Relaxed structures: amorphous Al71Si22Hf7 oxynitride with 23% N

A learned potential made each cell by melting and quenching, and DFT then relaxed it at 0 K.

A cell of the glass, with its volume free (Al28Hf3N14O45Si9), relaxed in r2SCAN+rVV10:
99
Lattice="10.4294 0 0 0 10.4294 0 0 0 10.4294" pbc="T T T"
O 7.183 2.227 0.132
N 6.466 7.348 0.149
O 1.04 1.535 0.225
N 9.109 6.451 0.278
Al 8.398 4.709 0.371
Al 9.467 9.385 0.389
O 6.082 10.196 0.437
O 9.089 0.653 0.471
O 4.006 5.794 0.53
O 3.717 8.94 0.454
O 0.841 9.505 0.488
Al 4.42 0.415 0.734
Al 5.816 3.15 0.714
Al 4.73 7.397 0.913
Al 7.413 0.751 1.036
N 9.422 3.387 1.191
O 6.744 4.577 1.241
Al 2.687 4.812 1.195
Si 7.952 7.27 1.22
O 1.118 5.613 1.342
Si 1.301 0.339 1.547
O 2.873 0.862 1.699
N 8.412 8.822 1.744
N 5.079 2.014 1.873
Al 3.412 2.392 2.573
O 7.821 6.327 2.618
O 4.584 7.699 2.647
O 0.37 1.034 2.733
O 7.662 0.937 2.806
Si 6.902 5.022 2.826
O 1.671 9.464 2.844
N 2.513 4.042 2.873
Hf 9.296 2.479 2.983
Al 0.927 5.156 3.011
Al 3.294 8.791 3.232
Al 8.045 9.483 3.402
O 7.491 3.602 3.468
O 5.498 5.297 3.466
O 10.12 4.115 3.783
Hf 6.091 2.146 3.989
O 2.858 7.415 4.229
O 3.996 10.008 4.242
Al 0.725 10.147 4.225
N 3.877 2.255 4.329
Al 4.537 6.543 4.265
O 7.005 8.522 4.387
O 9.415 9.927 4.426
N 0.672 6.127 4.614
Al 2.957 3.839 4.76
O 1.823 0.845 5.206
Si 3.504 0.831 5.158
O 9.646 1.968 5.275
Si 0.056 4.691 5.322
O 3.808 5.225 5.318
N 6.799 0.685 5.37
Si 1.708 7.211 5.376
O 1.142 8.802 5.607
Al 8.732 0.52 5.801
O 5.898 3.026 5.797
N 1.366 3.704 5.879
O 4.98 7.31 5.862
Hf 6.355 8.761 6.194
Al 0.756 1.899 6.352
O 9.33 4.716 6.417
N 4.298 0.863 6.648
Si 5.893 1.576 6.56
O 2.316 6.847 6.801
Al 3.956 6.094 6.911
O 8.192 9.684 6.892
O 0.074 0.315 6.955
Si 0.939 9.37 7.239
N 7.413 7.455 7.61
Al 1.642 4.152 7.7
O 10.267 8.289 7.845
O 3.239 4.677 7.887
Si 8.659 8.506 7.896
O 6.624 1.606 7.967
O 1.574 2.383 8.045
Al 9.234 4.331 8.101
Al 3.934 10.335 8.142
N 2.275 9.554 8.223
O 5.405 9.332 8.272
O 5.046 6.11 8.398
O 9.17 2.627 8.687
O 0.377 4.895 8.785
Al 6.748 6.28 8.833
Al 7.087 2.94 8.928
N 7.719 4.704 9.026
Al 4.167 4.823 9.356
O 8.368 9.137 9.415
O 5.363 3.56 9.523
O 3.763 0.993 9.602
Al 2.362 2.09 9.594
Al 6.508 8.972 9.601
O 1.716 7.108 9.768
Al 2.194 8.709 9.855
Al 0.401 6.128 10.186
Al 9.782 2.158 10.29
O 2.835 3.656 10.304

A cell of the glass, with its volume free (Al30Hf3N14O48Si9), relaxed in r2SCAN+rVV10:
104
Lattice="10.4016 0 0 0 10.4016 0 0 0 10.4016" pbc="T T T"
O 3.924 1.173 0.128
O 5.525 3.216 0.097
O 5.494 7.331 0.21
Al 0.163 0.568 0.286
Al 8.649 4.054 0.346
O 9.657 5.75 0.359
Al 1.883 8.521 0.393
Si 7.333 1.016 0.529
O 1.046 2.044 0.734
O 2.343 4.105 0.723
O 8.756 0.182 0.908
O 7.824 2.513 0.998
O 2.42 6.906 1.154
N 0.695 9.632 1.436
N 6.081 0.4 1.528
Si 4.377 0.685 1.596
O 7.475 6.293 1.632
Al 5.009 3.586 1.718
O 4.365 5.241 1.703
Al 2.196 2.742 1.943
N 3.362 9.742 1.983
O 9.125 4.231 2.115
Al 9.343 6.008 2.102
Al 9.282 9.493 2.288
N 3.987 2.174 2.378
O 9.574 7.747 2.393
Al 3.33 6.383 2.56
Al 6.056 6.081 2.663
Si 1.788 9.919 2.709
O 6.264 4.209 2.835
O 4.753 7.341 2.938
O 7.557 9.164 3.093
Si 6.537 0.066 3.156
Hf 7.923 3.109 3.25
O 0.377 5.905 3.419
O 1.667 0.994 3.477
O 2.078 3.445 3.545
O 7.469 1.263 3.649
Al 4.02 8.806 3.566
Al 0.29 7.691 3.796
N 1.923 8.606 3.853
O 9.9 10.024 3.866
N 5.123 10.263 4.035
O 6.958 6.628 4.137
O 9.737 2.539 4.345
Al 1.472 4.848 4.306
O 2.932 5.911 4.278
Hf 3.641 1.85 4.482
Al 7.748 8.14 4.536
Al 0.184 1.02 4.648
O 8.005 4.286 4.933
O 9.4 7.636 5.029
O 5.36 2.634 5.134
Al 6.905 5.571 5.52
N 4.029 8.106 5.548
Al 9.529 3.709 5.613
Si 3.849 6.413 5.685
Al 2.359 8.985 5.713
N 3.162 0.278 5.814
Al 5.072 9.711 5.807
O 0.684 4.55 5.89
N 5.125 5.294 5.875
O 6.847 8.797 5.881
N 3.15 3.217 6.281
Si 4.847 3.647 6.327
N 0.505 1.089 6.536
Al 9.656 7.441 6.746
O 2.684 6.058 6.834
O 7.984 6.165 6.766
N 1.089 8.347 6.933
Al 2.401 1.588 6.991
O 5.921 0.203 7.117
Al 2.02 4.378 7.24
O 9.052 3.42 7.264
O 9.035 9.004 7.425
Al 0.18 9.916 7.556
N 5.731 3.274 7.775
Hf 7.092 9.107 7.9
Al 8.534 5.008 8.006
O 5.793 7.603 8.041
Al 10.143 2.205 8.066
O 9.945 6.233 8.079
O 3.757 1.217 8.178
Al 5.633 1.517 8.226
O 1.475 2.814 8.25
Al 1.74 7.04 8.185
O 1.788 5.194 8.947
O 10.117 0.627 8.967
Si 5.757 4.199 9.226
O 3.2 7.393 9.232
O 6.943 0.818 9.335
O 4.515 5.232 9.274
Si 4.77 7.804 9.271
O 4.702 9.453 9.294
Si 3.524 0.164 9.381
N 7.364 4.938 9.489
O 9.823 3.372 9.593
O 0.781 7.829 9.6
O 8.101 7.861 9.602
O 2.088 9.927 9.559
Al 9.679 7.067 9.653
Al 1.171 3.58 9.908
Al 3.113 5.58 10.329
Al 7.07 6.636 10.367

A cell of the glass, with its volume free (Al30Hf3N14O48Si9), relaxed in r2SCAN+rVV10:
104
Lattice="10.6216 0 0 0 10.6216 0 0 0 10.6216" pbc="T T T"
N 5.494 0.089 0.101
N 0.254 8.127 0.061
Al 7.386 6.442 0.581
O 9.149 5.999 0.668
Al 6.273 9.267 0.845
Si 1.322 2.479 0.928
N 2.416 3.841 0.881
N 3.076 6.583 0.93
O 4.838 8.223 0.945
Si 1.842 5.442 0.971
Al 4.33 0.895 1.195
O 2.451 1.234 1.17
O 7.327 4.063 1.305
O 8.913 10.243 1.297
O 5.021 2.443 1.81
Hf 10.261 8.95 1.893
O 6.523 6.69 2.074
Al 4.61 6.841 2.148
Al 3.679 3.513 2.241
O 0.776 5.652 2.161
O 0.412 2.479 2.264
Al 6.642 2.937 2.428
Al 9.703 5.867 2.499
Si 8.004 0.038 2.596
O 3.952 10.504 2.616
O 7.571 1.54 2.728
O 4.451 5.062 2.661
N 6.755 9.471 2.681
N 9.181 7.56 2.894
O 0.923 10.161 2.948
Al 2.435 0.697 3.072
Al 7.345 7.69 3.411
O 3.019 2.473 3.504
O 9.289 4.493 3.617
Al 5.109 9.633 3.643
Al 0.022 3.282 3.758
N 4.783 7.795 3.75
O 9.082 10.312 3.83
O 6.466 3.723 4.045
Al 5.477 5.188 4.063
Al 0.211 0.266 4.502
O 6.907 6.075 4.556
O 1.946 0.729 4.814
O 10.185 1.88 4.802
Al 7.985 4.377 4.899
O 2.325 7.831 4.866
N 1.235 3.869 5.01
Si 3.883 7.442 5.115
O 4.163 5.731 5.187
O 7.704 8.259 5.208
O 5.002 10.392 5.158
Al 2.456 2.43 5.274
Al 8.495 9.764 5.403
O 0.175 6.274 5.834
O 8.326 3.02 6.003
Al 7.364 6.815 6.134
Hf 0.841 8.052 6.082
N 10.256 9.852 6.091
O 7.37 0.201 6.16
O 3.864 2.99 6.298
Si 0.892 4.892 6.272
O 8.417 5.439 6.31
Al 10.277 2.521 6.505
Al 3.819 4.743 6.574
O 4.244 7.888 6.609
Al 5.561 0.017 6.741
Al 7.715 1.717 6.919
O 1.392 2.002 6.995
O 2.243 5.116 7.244
N 10.576 4.109 7.514
O 3.688 10.488 7.583
O 6.04 1.591 7.72
Si 9.971 10.432 7.74
N 9.365 1.408 7.785
N 5.05 4.746 7.85
N 6.887 6.982 7.836
Al 9.055 5.093 7.904
O 1.441 7.939 7.866
Al 2.346 0.915 7.986
Al 4.221 8.822 8.094
O 5.947 9.492 8.115
Al 4.748 2.947 8.152
O 8.901 9.387 8.36
Si 5.744 6.047 8.61
O 0.865 10.445 8.578
Al 7.387 8.526 8.681
O 3.122 2.349 8.813
O 9.541 6.539 8.766
Hf 1.544 3.726 8.895
O 8.395 3.918 9.051
O 4.56 7.192 9.14
Al 1.258 8.841 9.336
Al 9.325 2.354 9.425
Al 6.289 1.259 9.684
O 3.009 8.909 9.707
O 5.576 2.887 9.752
O 6.424 5.516 10.038
N 0.417 2.518 10.09
O 0.944 5.526 10.129
O 7.854 1.814 10.186
Si 10.256 6.629 10.183
Al 7.05 3.739 10.25
Si 3.74 7.675 10.51
O 7.289 8.148 10.455

A cell of the glass, with its volume free (Al28Hf3N14O45Si9), relaxed in r2SCAN+rVV10:
99
Lattice="10.3791 0 0 0 10.3791 0 0 0 10.3791" pbc="T T T"
O 8.485 9.599 0.157
Al 2.195 9.332 0.336
O 4.549 2.376 0.441
Si 0.673 1.748 0.53
Al 6.663 9.245 0.548
Al 5.689 3.86 0.615
N 8.467 7.085 0.712
Si 9.619 8.417 0.731
Si 4.351 0.823 0.901
N 1.559 5.557 0.92
Al 0.088 4.449 1.075
O 5.919 0.34 1.238
O 1.191 0.369 1.196
N 7.126 2.78 1.343
O 6.586 5.306 1.746
O 0.175 2.696 1.771
N 5.902 8.055 1.825
Si 7.191 6.86 1.876
O 2.563 8.784 1.975
O 3.585 0.854 2.336
O 10.093 8.867 2.3
O 9.311 4.816 2.356
Al 7.036 1.319 2.544
Si 2.016 5.633 2.547
Al 4.093 8.126 2.545
Al 7.765 4 2.565
Al 1.297 9.811 2.859
O 2.415 4.123 3.029
O 3.493 6.452 2.973
O 7.689 10.034 3.055
Al 10.012 2.172 3.414
O 8.285 2.254 3.492
N 7.781 7.382 3.456
N 0.801 6.242 3.561
Al 6.428 8.859 3.588
Al 8.949 8.865 3.648
O 5.786 1.604 3.835
Al 4.316 0.609 3.909
O 0.431 0.7 3.903
Al 9.707 5.091 4.082
N 4.611 9.168 4.058
Al 3.158 3.306 4.325
O 4.7 4.144 4.319
O 0.099 3.502 4.388
N 7.716 4.634 4.389
O 1.744 9.125 4.53
Al 4.106 5.783 4.558
Al 7.129 6.29 4.781
O 3.303 1.656 4.933
O 5.449 6.766 5.009
Hf 6.497 3.15 5.153
Hf 0.922 7.349 5.153
N 9.657 8.825 5.379
O 6.708 9.031 5.472
O 2.872 6.495 5.675
Al 5.056 8.426 5.756
O 2.444 3.78 5.912
Al 0.677 3.783 5.989
N 10.204 5.479 6.012
Hf 0.782 10.378 6.005
O 7.381 1.793 6.325
O 7.842 6.873 6.289
Al 8.144 8.665 6.422
O 0.758 2.047 6.537
Al 2.621 2.094 6.633
O 5.792 4.165 6.673
O 2.579 0.259 6.993
Si 9.046 6.044 7.088
O 1.555 8.008 7.166
Si 2.908 7.026 7.258
N 4.294 8 7.413
O 5.36 0.484 7.474
Si 6.905 0.859 7.534
O 7.87 9.88 7.664
O 10.331 10.012 7.949
O 8.179 4.979 7.975
Al 6.394 4.841 8.109
O 3.505 2.307 8.157
Al 3.816 0.46 8.278
O 2.552 5.883 8.326
N 9.446 7.095 8.32
Al 0.352 8.322 8.445
O 5.948 6.357 8.822
O 7.571 1.455 8.94
Al 8.975 0.221 9.041
Si 5.03 7.687 8.966
O 5.992 8.884 9.404
O 6.598 3.831 9.492
Al 8.705 5.964 9.593
Al 3.335 3.072 9.725
N 3.523 0.025 10.029
O 9.692 1.584 10.014
O 1.697 2.709 10.147
Al 8.039 2.851 10.069
Al 2.886 5.933 10.074
O 3.771 7.48 10.063
O 9.253 4.324 10.161
N 0.661 8.473 10.197
O 4.083 4.617 10.251

A cell of the glass, with its volume free (Al29Hf2N13O46Si9), relaxed in r2SCAN+rVV10:
99
Lattice="10.6186 0 0 0 10.6186 0 0 0 10.6186" pbc="T T T"
N 9.576 1.065 0.031
Al 9.51 2.902 0.008
Si 2.869 1.218 0.241
Al 7.392 7.958 0.238
O 3.201 2.804 0.301
Al 4.53 6.244 0.958
O 3.603 7.789 1.201
Si 4.939 8.73 1.344
Al 10.041 6.013 1.4
O 8.598 7.118 1.363
O 2.092 0.772 1.544
O 0.838 7.042 1.634
O 6.032 7.402 1.615
Al 9.047 0.828 1.747
N 8.959 2.858 1.809
N 7.305 0.973 2.447
O 3.996 5.546 2.421
Al 0.18 8.53 2.426
O 4.805 9.851 2.428
O 10.279 10.227 2.386
Si 7.421 2.647 2.643
O 6.089 3.571 2.59
Al 2.547 7.098 2.708
O 9.957 5.094 2.947
Al 1.253 0.42 3.001
O 1.8 8.866 3.012
Hf 7.733 7.218 3.27
Al 6.159 10.519 3.276
Al 9.839 3.295 3.371
Al 5.222 4.812 3.574
O 9.798 7.705 3.643
O 7.14 9.054 3.634
O 0.313 1.817 3.743
O 1.82 5.934 4.007
O 8.143 3.025 4.146
N 6.568 5.928 4.193
O 3.572 7.578 4.253
Al 0.232 5.504 4.426
O 2.341 0.228 4.453
Al 2.58 9.032 4.639
O 0.023 3.848 5.034
O 5.769 10.614 4.987
N 4.224 4.578 5.152
Al 3.174 6.081 5.19
Al 9.963 8.181 5.353
Al 6.996 9.178 5.427
Al 0.37 2.154 5.534
O 9.698 9.916 5.499
O 8.11 7.689 5.577
O 1.124 8.385 5.564
Al 8.071 3.079 5.884
O 10.295 6.399 5.874
Al 6.779 6.356 5.957
Al 2.878 0.623 6.108
O 9.318 1.809 6.172
O 8.255 4.8 6.242
O 5.823 8.105 6.275
O 4.271 1.662 6.423
N 3.324 9.404 6.419
Al 5.911 0.829 6.549
O 7.51 10.449 6.597
Si 9.092 0.207 6.667
Hf 4.725 3.635 6.821
N 1.393 1.431 6.922
O 2.681 6.544 6.936
N 6.703 2.511 6.952
Si 9.482 5.551 6.99
Al 1.988 8.242 7.081
Si 4.698 8.858 7.225
O 5.892 5.532 7.343
O 10.524 4.585 7.764
O 5.322 10.244 7.881
O 8.774 6.39 8.149
N 9.657 0.031 8.204
N 3.08 3.847 8.165
Al 0.848 0.004 8.425
Al 1.79 2.526 8.402
O 1.343 8.984 8.449
Al 2.869 5.691 8.527
O 4.538 7.821 8.455
Si 6.936 2.467 8.704
Al 5.516 6.414 8.823
O 5.501 3.084 9.114
N 7.144 0.928 9.342
O 8.078 3.539 9.292
O 1.958 1.029 9.438
Si 0.326 4.797 9.366
Al 8.248 5.368 9.487
O 1.447 5.908 9.461
Si 8.689 0.116 9.614
O 0.592 3.192 9.62
Al 5.623 10.577 9.638
Al 4.072 3.742 9.805
N 4.285 5.574 9.904
O 6.938 6.495 9.887
O 8.368 9.245 10.236
O 4.213 0.415 10.491
N 9.722 4.998 10.529
O 5.831 9.068 10.602

A cell of the glass, with its volume free (Al28Hf3N14O45Si9), relaxed in r2SCAN+rVV10:
99
Lattice="10.3984 0 0 0 10.3984 0 0 0 10.3984" pbc="T T T"
O 2.559 9.031 0.145
O 8.524 1.906 0.273
Al 3.44 5.564 0.391
O 8.028 5.985 0.352
O 5.505 9.52 0.41
O 5.038 4.749 0.514
Hf 0.489 8.925 0.469
Al 3.864 9.822 1.034
O 1.38 2.315 1.083
Al 9.995 1.195 1.243
O 8.864 8.266 1.39
O 6.035 1.624 1.468
O 7.166 3.877 1.762
Si 7.772 5.446 1.835
Al 7.739 1.999 1.989
O 8.334 0.229 2.101
Si 5.583 4.506 2.095
O 3.194 5.805 2.053
N 0.898 0.107 2.208
Si 2.048 1.394 2.329
N 3.604 0.709 2.386
O 6.315 5.943 2.468
O 3.916 8.561 2.494
O 9.497 2.322 2.613
O 1.225 7.933 2.595
O 9.031 5.595 2.749
Si 8.475 9.169 2.73
Al 5.045 1.816 2.917
Al 2.833 7.25 2.909
N 4.568 3.615 3.039
O 1.02 4.785 3.403
Si 0.918 9.338 3.42
O 7.219 8.544 3.487
O 6.914 1.992 3.663
N 1.866 2.269 3.828
Al 3.98 9.731 3.822
O 9.719 9.226 3.877
Hf 2.875 4.367 3.954
Si 10.004 5.239 3.97
Al 10.384 2.42 4.11
O 3.122 6.454 4.504
N 2.145 9.634 4.612
N 4.846 0.903 4.701
O 9.423 3.86 4.751
O 10.082 6.493 4.93
Si 6.508 1.37 5.09
O 4.902 8.651 5.056
Al 6.674 8.743 5.104
Hf 2.956 1.364 5.495
O 7.449 10.377 5.487
O 10.213 1.418 5.629
O 3.006 3.449 5.808
Al 3.888 7.401 5.799
Al 8.09 3.748 6.048
O 7.679 5.447 6.111
Al 8.944 6.792 6.165
N 6.798 2.471 6.308
Al 1.535 9.128 6.309
Al 9.173 10.376 6.253
O 7.439 7.82 6.38
N 10.141 8.819 6.721
N 4.889 6.397 6.897
O 2.616 7.907 6.974
O 2.157 0.224 7.062
O 4.167 1.801 7.421
Al 10.381 2.133 7.428
O 9.235 3.514 7.4
Al 6.645 6.45 7.386
Al 2.968 3.422 7.599
O 2.248 5.28 7.607
O 9.187 0.883 7.772
Al 6.056 1.733 7.799
N 9.597 6.317 7.864
Si 3.778 5.829 7.957
Si 10.048 7.934 8.201
N 1.594 2.456 8.371
O 4.303 4.33 8.45
O 4.079 9.407 8.418
Al 3.171 0.729 8.508
O 7.065 5.016 8.541
Al 8.849 4.786 8.599
N 6.722 0.264 8.796
Al 0.933 5.717 8.877
Al 2.793 8.244 8.912
O 6.565 7.59 9.026
Al 5.72 9.149 9.071
N 1.033 7.602 9.176
O 8.994 8.566 9.289
Al 8.593 0.576 9.402
O 6.046 2.569 9.35
Al 5.798 4.216 9.402
O 3.698 6.708 9.389
O 10.216 4.416 9.637
Al 1.179 3.266 10.019
N 10.305 0.192 10.116
O 3.882 0.985 10.101
O 2.09 4.784 10.117
Al 5.694 1.022 10.288
Al 7.883 7.656 10.284
